Relaxed surfaces of PtCu26Al3Sc6 (P-4m2)

Miller indices refer to the conventional cell with roughly a = 4.9 Å, c = 20.8 Å. A slab's termination, or an adsorbate's site, needn't be the most stable one. Unless it was free, the lattice is the bulk crystal's, which may come from another functional.

A (001) slab (3 Al, 26 Cu, 1 Pt and 6 Sc atoms), relaxed in r2SCAN with the first 19 atoms held:
36
Lattice="4.8423 0 0 0 4.8423 0 0 0 34.5274" pbc="T T F"
Cu 0 0 11.727
Cu 2.421 1.209 12.603
Cu 2.421 3.633 12.603
Sc 0 2.421 13.337
Cu 1.219 0 14.31
Cu 3.623 0 14.31
Al 2.421 2.421 15.164
Cu 0 1.219 16.018
Cu 0 3.623 16.018
Sc 2.421 0 16.99
Cu 1.209 2.421 17.724
Cu 3.633 2.421 17.724
Cu 0 0 18.601
Cu 2.421 1.211 19.473
Cu 2.421 3.631 19.473
Sc 0 2.421 20.213
Cu 1.222 0 21.177
Cu 3.62 0 21.177
Al 2.421 2.421 22.048
Cu 1.279 0 7.57
Cu 3.564 0 7.57
Al 2.421 2.421 8.323
Cu 0 1.237 9.131
Cu 0 3.605 9.131
Sc 2.421 0 10.091
Cu 1.207 2.421 10.855
Cu 3.636 2.421 10.855
Cu 0 1.228 22.866
Cu 0 3.614 22.866
Sc 2.421 0 23.881
Cu 1.223 2.421 24.591
Cu 3.62 2.421 24.591
Pt 0 0 25.461
Cu 2.421 1.182 26.394
Cu 2.421 3.66 26.394
Sc 0 2.421 26.917

A (001) slab (3 Al, 26 Cu, 1 Pt and 6 Sc atoms), relaxed in r2SCAN with the first 19 atoms held:
36
Lattice="4.8423 0 0 0 4.8423 0 0 0 34.5805" pbc="T T F"
Al 2.421 2.421 12.499
Cu 0 1.219 13.353
Cu 0 3.623 13.353
Sc 2.421 0 14.326
Cu 1.209 2.421 15.06
Cu 3.633 2.421 15.06
Cu 0 0 15.936
Cu 2.421 1.211 16.808
Cu 2.421 3.631 16.808
Sc 0 2.421 17.549
Cu 1.222 0 18.513
Cu 3.62 0 18.513
Al 2.421 2.421 19.383
Cu 0 1.223 20.213
Cu 0 3.619 20.213
Sc 2.421 0 21.23
Cu 1.22 2.421 21.929
Cu 3.623 2.421 21.929
Pt 0 0 22.822
Sc 2.421 0 7.631
Cu 1.165 2.421 8.173
Cu 3.677 2.421 8.173
Cu 0 0 9.15
Cu 2.421 1.215 9.939
Cu 2.421 3.627 9.939
Sc 0 2.421 10.689
Cu 1.223 0 11.653
Cu 3.619 0 11.653
Cu 2.421 1.216 23.708
Cu 2.421 3.626 23.708
Sc 0 2.421 24.426
Cu 1.242 0 25.439
Cu 3.6 0 25.439
Al 2.421 2.421 26.189
Cu 0 1.28 26.983
Cu 0 3.562 26.983

A (100) slab (9 Al, 78 Cu, 3 Pt and 18 Sc atoms), relaxed in r2SCAN with the first 36 atoms held:
108
Lattice="4.8423 0 0 0 20.6446 0 0 0 28.2174" pbc="T T F"
Cu 0 2.609 12.306
Cu 2.421 6.013 12.294
Cu 0 9.468 12.302
Cu 2.421 12.883 12.292
Cu 0 16.336 12.305
Cu 2.421 19.752 12.303
Cu 1.22 0.893 13.504
Cu 3.623 0.893 13.504
Al 2.421 3.438 13.504
Sc 0 5.273 13.504
Cu 1.209 7.762 13.504
Cu 3.633 7.762 13.504
Al 2.421 10.322 13.504
Sc 0 12.149 13.504
Cu 1.211 14.631 13.504
Cu 3.631 14.631 13.504
Al 2.421 17.206 13.504
Sc 0 19.053 13.504
Cu 0 2.609 14.702
Cu 2.421 6.013 14.714
Cu 0 9.468 14.706
Cu 2.421 12.883 14.716
Cu 0 16.336 14.703
Cu 2.421 19.752 14.705
Pt 0 0 15.925
Sc 2.421 1.591 15.925
Cu 1.222 4.309 15.925
Cu 3.62 4.309 15.925
Cu 0 6.885 15.925
Sc 2.421 8.496 15.925
Cu 1.219 11.176 15.925
Cu 3.623 11.176 15.925
Cu 0 13.759 15.925
Sc 2.421 15.372 15.925
Cu 1.223 18.036 15.925
Cu 3.619 18.036 15.925
Cu 0 2.856 7.547
Cu 2.421 19.45 7.549
Cu 2.421 5.682 7.57
Cu 0 9.735 7.552
Cu 2.421 12.563 7.57
Cu 0 16.612 7.556
Cu 1.23 0.898 8.513
Cu 3.612 0.898 8.513
Cu 1.228 7.77 8.533
Cu 3.614 7.77 8.533
Cu 1.228 14.646 8.533
Cu 3.614 14.646 8.533
Al 2.421 3.347 8.578
Al 2.421 10.232 8.578
Al 2.421 17.116 8.583
Sc 0 5.254 8.835
Sc 0 12.135 8.837
Sc 0 19.029 8.841
Cu 0 2.536 9.865
Cu 2.421 6.081 9.9
Cu 0 9.396 9.868
Cu 2.421 12.954 9.901
Cu 0 16.266 9.868
Cu 2.421 19.819 9.877
Sc 2.421 1.61 11.082
Cu 1.228 4.295 11.081
Cu 3.614 4.295 11.081
Cu 0 6.9 11.135
Sc 2.421 8.525 11.089
Cu 1.226 11.166 11.081
Cu 3.616 11.166 11.081
Cu 0 13.772 11.137
Sc 2.421 15.4 11.092
Cu 1.23 18.026 11.08
Cu 3.612 18.026 11.08
Pt 0 20.64 11.101
Cu 0 2.639 17.189
Cu 2.421 6.011 17.161
Cu 0 9.502 17.196
Cu 2.421 12.888 17.157
Cu 0 16.375 17.203
Cu 2.421 19.756 17.151
Sc 0 5.244 18.248
Sc 0 12.138 18.243
Cu 1.23 0.925 18.312
Cu 3.612 0.925 18.312
Cu 1.215 7.79 18.327
Cu 3.628 7.79 18.327
Al 2.421 10.325 18.31
Cu 1.217 14.667 18.331
Cu 3.625 14.667 18.331
Al 2.421 17.209 18.325
Sc 0 19.048 18.259
Al 2.421 3.411 18.351
Cu 2.421 19.791 19.591
Cu 0 2.521 19.701
Cu 2.421 6.116 19.652
Cu 0 9.378 19.722
Cu 2.421 12.984 19.65
Cu 0 16.258 19.725
Cu 0 6.783 20.382
Cu 0 13.668 20.382
Pt 0 20.565 20.436
Cu 1.207 4.354 20.621
Cu 3.635 4.354 20.621
Cu 1.202 11.232 20.62
Cu 3.641 11.232 20.62
Sc 2.421 1.552 20.699
Sc 2.421 8.571 20.659
Sc 2.421 15.436 20.666
Cu 1.202 18.091 20.67
Cu 3.64 18.091 20.67

A (103) slab (9 Al, 78 Cu, 3 Pt and 18 Sc atoms), relaxed in r2SCAN with the first 36 atoms held:
108
Lattice="4.8423 0 0 0 25.2434 0 0 0 25.396" pbc="T T F"
Cu 1.219 0.78 11.433
Cu 3.623 0.78 11.433
Cu 2.421 2.872 11.426
Cu 1.211 4.999 11.441
Cu 3.631 4.999 11.441
Cu 0 7.083 11.441
Cu 1.223 9.177 11.42
Cu 3.619 9.177 11.42
Cu 2.421 11.282 11.41
Cu 1.222 17.621 11.441
Cu 3.62 17.621 11.441
Cu 2.421 19.712 11.432
Cu 1.209 21.838 11.448
Cu 3.633 21.838 11.448
Cu 0 23.925 11.447
Cu 1.22 13.434 11.455
Cu 3.623 13.434 11.455
Cu 0 15.527 11.463
Cu 0 2.893 12.919
Al 2.421 7.105 12.923
Pt 0 11.31 12.922
Al 2.421 15.516 12.92
Cu 0 19.728 12.924
Al 2.421 23.932 12.922
Cu 2.421 1.48 13.404
Cu 0 5.703 13.403
Cu 2.421 9.878 13.405
Cu 0 14.147 13.423
Cu 2.421 18.318 13.412
Cu 0 22.542 13.413
Sc 2.421 4.211 13.847
Sc 2.421 12.612 13.837
Sc 2.421 21.045 13.85
Sc 0 0.183 13.973
Sc 0 8.616 13.986
Sc 0 17.016 13.976
Cu 2.421 14.114 7.522
Cu 0 1.506 7.598
Cu 1.19 3.579 7.597
Cu 3.652 3.579 7.597
Cu 2.421 5.7 7.554
Cu 1.229 7.771 7.56
Cu 3.614 7.771 7.56
Cu 0 9.919 7.601
Cu 1.192 11.989 7.584
Cu 3.65 11.989 7.584
Cu 1.229 16.196 7.556
Cu 3.613 16.196 7.556
Cu 0 18.337 7.593
Cu 1.19 20.409 7.606
Cu 3.652 20.409 7.606
Cu 2.421 22.53 7.562
Cu 1.228 24.599 7.564
Cu 3.615 24.599 7.564
Al 2.421 1.484 8.694
Al 2.421 9.914 8.695
Al 2.421 18.302 8.675
Cu 0 5.692 8.849
Pt 0 14.135 8.922
Cu 0 22.53 8.861
Cu 0 0.067 9.468
Cu 2.421 4.291 9.472
Cu 0 8.474 9.462
Cu 2.421 12.699 9.473
Cu 0 16.914 9.477
Cu 2.421 21.126 9.48
Sc 2.421 7.048 9.924
Sc 2.421 15.427 9.905
Sc 2.421 23.878 9.93
Sc 0 2.921 10.043
Sc 0 19.753 10.045
Sc 0 11.38 10.05
Cu 2.421 0.081 15.392
Cu 1.208 2.213 15.429
Cu 3.635 2.213 15.429
Cu 0 4.296 15.408
Cu 1.23 6.387 15.352
Cu 3.612 6.387 15.352
Cu 2.421 8.487 15.364
Cu 1.22 10.645 15.439
Cu 3.622 10.645 15.439
Cu 0 12.734 15.431
Cu 1.226 14.836 15.38
Cu 3.616 14.836 15.38
Cu 2.421 16.918 15.399
Cu 1.207 19.051 15.438
Cu 3.635 19.051 15.438
Cu 0 21.137 15.408
Cu 1.224 23.241 15.37
Cu 3.618 23.241 15.37
Cu 0 0.116 16.751
Pt 0 8.503 16.816
Cu 0 16.95 16.755
Al 2.421 4.311 16.908
Al 2.421 12.694 16.91
Al 2.421 21.129 16.918
Cu 0 2.953 17.432
Cu 2.421 7.046 17.387
Cu 0 11.368 17.443
Cu 2.421 15.493 17.408
Cu 0 19.798 17.441
Cu 2.421 23.91 17.397
Sc 2.421 1.371 17.707
Sc 0 5.911 17.728
Sc 2.421 9.728 17.716
Sc 0 14.296 17.715
Sc 2.421 18.199 17.715
Sc 0 22.718 17.713

A (102) slab (9 Al, 78 Cu, 3 Pt and 18 Sc atoms), relaxed in r2SCAN with the first 42 atoms held:
108
Lattice="4.8423 0 0 0 22.8033 0 0 0 27.7377" pbc="T T F"
Cu 2.421 3.902 11.462
Cu 0 12.457 11.464
Cu 0 15.308 11.451
Sc 0 18.278 11.52
Cu 1.222 1.845 11.834
Cu 3.62 1.845 11.834
Sc 2.421 13.916 12.148
Al 2.421 8.317 12.196
Cu 2.421 11.149 12.186
Cu 0 22.589 12.219
Cu 1.22 20.527 12.575
Cu 3.623 20.527 12.575
Cu 0 4.177 12.928
Cu 0 7.033 12.921
Cu 2.421 18.4 12.904
Sc 0 9.971 12.972
Cu 1.223 16.329 13.28
Cu 3.619 16.329 13.28
Sc 2.421 5.635 13.612
Al 2.421 0.028 13.656
Cu 2.421 2.873 13.654
Cu 0 14.27 13.664
Cu 1.211 12.218 14.026
Cu 3.631 12.218 14.026
Sc 0 1.689 14.435
Cu 2.421 10.12 14.38
Pt 0 18.69 14.388
Cu 0 21.571 14.389
Cu 1.219 8.062 14.75
Cu 3.623 8.062 14.75
Cu 0 5.998 15.129
Al 2.421 14.549 15.119
Cu 2.421 17.364 15.113
Sc 2.421 20.131 15.064
Cu 1.209 3.942 15.492
Cu 3.633 3.942 15.492
Cu 2.421 1.845 15.845
Cu 0 10.4 15.848
Cu 0 13.252 15.835
Sc 0 16.221 15.904
Cu 1.222 22.591 16.218
Cu 3.62 22.591 16.218
Cu 1.192 3.979 7.665
Cu 3.65 3.979 7.665
Cu 2.421 13.019 7.838
Cu 0 1.904 7.917
Al 2.421 10.396 8.008
Sc 2.421 16.076 7.995
Cu 1.229 22.574 8.254
Cu 3.614 22.574 8.254
Cu 0 9.268 8.407
Cu 2.421 20.499 8.548
Sc 0 11.978 8.694
Cu 0 6.064 8.841
Cu 1.202 18.401 8.92
Cu 3.64 18.401 8.92
Al 2.421 2.026 8.997
Sc 2.421 7.773 9.211
Cu 0 16.366 9.238
Cu 2.421 5.096 9.275
Cu 1.206 14.3 9.595
Cu 3.636 14.3 9.595
Cu 0 0.805 10.02
Pt 0 20.764 9.968
Sc 0 3.68 10.112
Cu 2.421 12.211 10.066
Cu 1.212 10.108 10.39
Cu 3.63 10.108 10.39
Cu 0 8.031 10.636
Cu 2.421 19.427 10.719
Sc 2.421 22.192 10.692
Al 2.421 16.598 10.809
Cu 1.217 6.009 11.149
Cu 3.626 6.009 11.149
Sc 2.421 11.863 16.529
Al 2.421 6.255 16.564
Cu 2.421 9.129 16.615
Cu 0 20.511 16.614
Cu 1.224 18.463 16.991
Cu 3.618 18.463 16.991
Sc 0 7.937 17.235
Cu 0 2.116 17.265
Cu 0 4.962 17.31
Cu 2.421 16.327 17.294
Cu 1.228 14.261 17.63
Cu 3.614 14.261 17.63
Cu 2.421 0.835 18.023
Sc 2.421 3.609 18.005
Cu 0 12.192 18.009
Al 2.421 20.648 18.054
Cu 1.217 10.172 18.552
Cu 3.626 10.172 18.552
Pt 0 16.635 18.707
Sc 0 22.373 18.651
Cu 2.421 8.059 18.832
Cu 0 19.48 18.86
Cu 1.209 6.021 19.101
Cu 3.633 6.021 19.101
Cu 0 3.827 19.431
Sc 2.421 17.95 19.421
Al 2.421 12.522 19.5
Cu 2.421 15.265 19.523
Cu 0 8.258 19.742
Cu 1.199 1.764 19.856
Cu 3.643 1.764 19.856
Cu 2.421 22.302 19.977
Sc 0 14.268 20.061
Cu 0 11.518 20.237

A (101) slab (9 Al, 78 Cu, 3 Pt and 18 Sc atoms), relaxed in r2SCAN with the first 42 atoms held:
108
Lattice="4.8423 0 0 0 21.2049 0 0 0 29.0968" pbc="T T F"
Cu 0 5.597 11.797
Al 2.421 16.199 11.796
Cu 0 1.155 12.011
Cu 2.421 11.713 11.989
Sc 2.421 7.165 12.164
Sc 0 17.997 12.218
Cu 2.421 4.472 12.776
Cu 1.219 9.775 12.776
Cu 3.623 9.775 12.776
Cu 0 15.077 12.765
Cu 1.22 20.416 12.785
Cu 3.623 20.416 12.785
Al 2.421 1.689 13.367
Cu 0 12.29 13.366
Cu 2.421 18.403 13.547
Cu 0 7.834 13.574
Sc 2.421 13.86 13.735
Sc 0 3.475 13.786
Cu 0 0.607 14.344
Cu 2.421 11.16 14.344
Cu 1.223 16.454 14.343
Cu 3.619 16.454 14.343
Cu 1.209 5.898 14.354
Cu 3.633 5.898 14.354
Al 2.421 8.391 14.939
Pt 0 18.993 14.939
Cu 2.421 3.92 15.133
Cu 0 14.519 15.144
Sc 2.421 20.543 15.302
Sc 0 10.169 15.356
Cu 1.222 1.984 15.923
Cu 3.62 1.984 15.923
Cu 0 7.285 15.914
Cu 1.211 12.586 15.923
Cu 3.631 12.586 15.923
Cu 2.421 17.845 15.922
Cu 0 4.492 16.511
Al 2.421 15.093 16.511
Cu 0 0.049 16.725
Cu 2.421 10.607 16.703
Sc 2.421 6.06 16.879
Sc 0 16.891 16.932
Sc 2.421 8.45 7.66
Cu 2.421 5.346 8.122
Cu 0 15.921 8.103
Cu 1.232 0.394 8.217
Cu 3.611 0.394 8.217
Cu 1.199 10.956 8.184
Cu 3.643 10.956 8.184
Al 2.421 2.766 8.764
Cu 0 8.977 8.773
Cu 2.421 19.579 8.821
Cu 0 13.36 8.942
Sc 2.421 14.983 9.085
Sc 0 4.561 9.181
Cu 0 1.884 9.539
Cu 1.207 7.017 9.557
Cu 3.635 7.017 9.557
Cu 2.421 12.376 9.582
Cu 1.21 17.584 9.553
Cu 3.633 17.584 9.553
Pt 0 20.108 10.218
Al 2.421 9.503 10.308
Cu 0 15.671 10.435
Cu 2.421 5.082 10.478
Sc 2.421 0.441 10.608
Sc 0 11.259 10.717
Cu 1.223 3.096 11.23
Cu 3.619 3.096 11.23
Cu 0 8.382 11.167
Cu 1.215 13.708 11.237
Cu 3.628 13.708 11.237
Cu 2.421 18.92 11.173
Cu 2.421 3.41 17.525
Cu 1.226 8.659 17.477
Cu 3.616 8.659 17.477
Cu 0 13.905 17.518
Cu 1.223 19.304 17.497
Cu 3.619 19.304 17.497
Cu 0 11.203 18.019
Al 2.421 0.561 18.099
Cu 0 6.681 18.271
Cu 2.421 17.293 18.283
Sc 0 2.365 18.357
Sc 2.421 12.767 18.426
Cu 2.421 10.112 19.035
Cu 1.216 15.344 19.007
Cu 3.627 15.344 19.007
Cu 0 20.678 19.053
Cu 1.217 4.809 19.227
Cu 3.625 4.809 19.227
Al 2.421 7.173 19.712
Pt 0 17.834 19.659
Cu 2.421 2.773 19.894
Sc 0 9.088 19.876
Sc 2.421 19.387 19.988
Cu 0 13.484 20.094
Cu 1.207 0.84 20.611
Cu 3.635 0.84 20.611
Cu 0 6.468 20.623
Cu 1.227 11.513 20.659
Cu 3.615 11.513 20.659
Cu 2.421 16.723 20.695
Cu 0 3.158 20.761
Al 2.421 14.081 21.005
Cu 2.421 9.23 21.204
Cu 0 19.898 21.286
Sc 0 15.867 21.415
